Relaxed structures: In0.5625Ga0.4375As/Al0.625Ga0.375As0.5625Sb0.4375 on In0.375Al0.625As(001)

Each layer is strained to the substrate's lattice, and an alloy is one quasirandom cell.

A superlattice of the two layers (Al15As36Ga20In13Sb12), relaxed in r2SCAN:
96
Lattice="8.235 0 0 0 8.235 0 0 0 35.6308" pbc="T T T"
Ga 4.114 4.149 0.697
In 4.137 8.205 0.778
In 0 4.136 0.851
In 8.2 8.217 0.955
As 2.19 4.204 2.232
As 6.045 4.121 2.269
As 2.099 8.138 2.412
As 6.117 0.004 2.493
Ga 6.128 6.113 3.749
In 2.092 2.112 3.799
Ga 6.123 2.129 3.761
Ga 2.095 6.111 3.759
As 8.224 6.067 5.09
As 8.111 2.168 5.205
As 4.117 6.077 5.165
As 4.229 2.159 5.286
Ga 8.19 4.157 6.633
In 8.185 8.2 6.648
Ga 4.15 4.158 6.674
In 4.153 8.198 6.682
As 2.048 4.126 7.967
As 6.177 4.225 8.089
As 2.054 0.011 8.185
As 6.167 8.133 8.305
In 2.083 2.14 9.669
In 6.157 2.126 9.672
In 2.081 6.114 9.663
Ga 6.165 6.113 9.66
As 8.129 6.135 11.087
As 0.002 2.082 11.213
As 4.234 6.053 11.178
As 4.122 2.188 11.309
In 4.158 8.197 12.69
In 8.191 8.186 12.685
Ga 4.174 4.165 12.759
In 8.19 4.153 12.756
As 2.155 4.24 14.157
As 2.053 8.115 14.209
As 6.094 4.122 14.323
As 6.179 8.234 14.338
In 2.069 2.074 15.615
Ga 6.168 2.049 15.703
Ga 2.069 6.163 15.661
Ga 6.169 6.188 15.704
As 4.189 2.036 17.141
As 8.168 2.051 17.148
As 0.019 6.175 17.078
As 4.101 6.197 17.071
Al 4.129 4.133 18.413
Al 8.22 4.13 18.472
Al 0.076 8.216 18.516
Al 4.058 8.219 18.489
As 2.091 8.228 19.95
Sb 2.087 4.118 20.025
Sb 6.141 4.14 20.069
Sb 6.159 8.205 20.051
Ga 2.13 1.933 21.47
Al 2.162 6.312 21.49
Ga 6.076 2.047 21.607
Ga 6.072 6.182 21.67
Sb 0.029 2.021 23.035
As 4.06 2.022 22.996
Sb 0.043 6.211 23.056
As 4.059 6.216 23.062
Al 4.008 4.089 24.369
Ga 4.101 0.034 24.479
Al 0.147 4.111 24.587
Ga 8.233 0.003 24.665
As 6.121 0.016 25.948
Sb 6.137 4.095 25.945
As 2.103 0.016 25.957
As 2.142 4.089 25.975
Al 2.163 6.184 27.294
Al 2.085 2.038 27.374
Al 6.058 6.292 27.402
Ga 6.162 1.949 27.46
As 0.042 1.994 28.811
As 4.087 2.017 28.804
Sb 0.029 6.216 28.841
As 4.072 6.221 28.819
Al 4.112 4.107 30.102
Al 4.01 0.015 30.239
Al 0.003 3.987 30.242
Al 0.135 0.105 30.409
As 2.15 0.033 31.838
Sb 6.116 0.033 31.799
Sb 2.113 4.103 31.778
Sb 6.12 4.082 31.771
Ga 2.203 2.002 33.328
Ga 6.065 6.167 33.325
Al 2.189 6.269 33.283
Ga 6.026 2.067 33.411
Sb 0.004 6.215 34.723
Sb 0.016 2.022 34.764
As 4.12 6.112 34.811
As 4.093 2.124 34.9
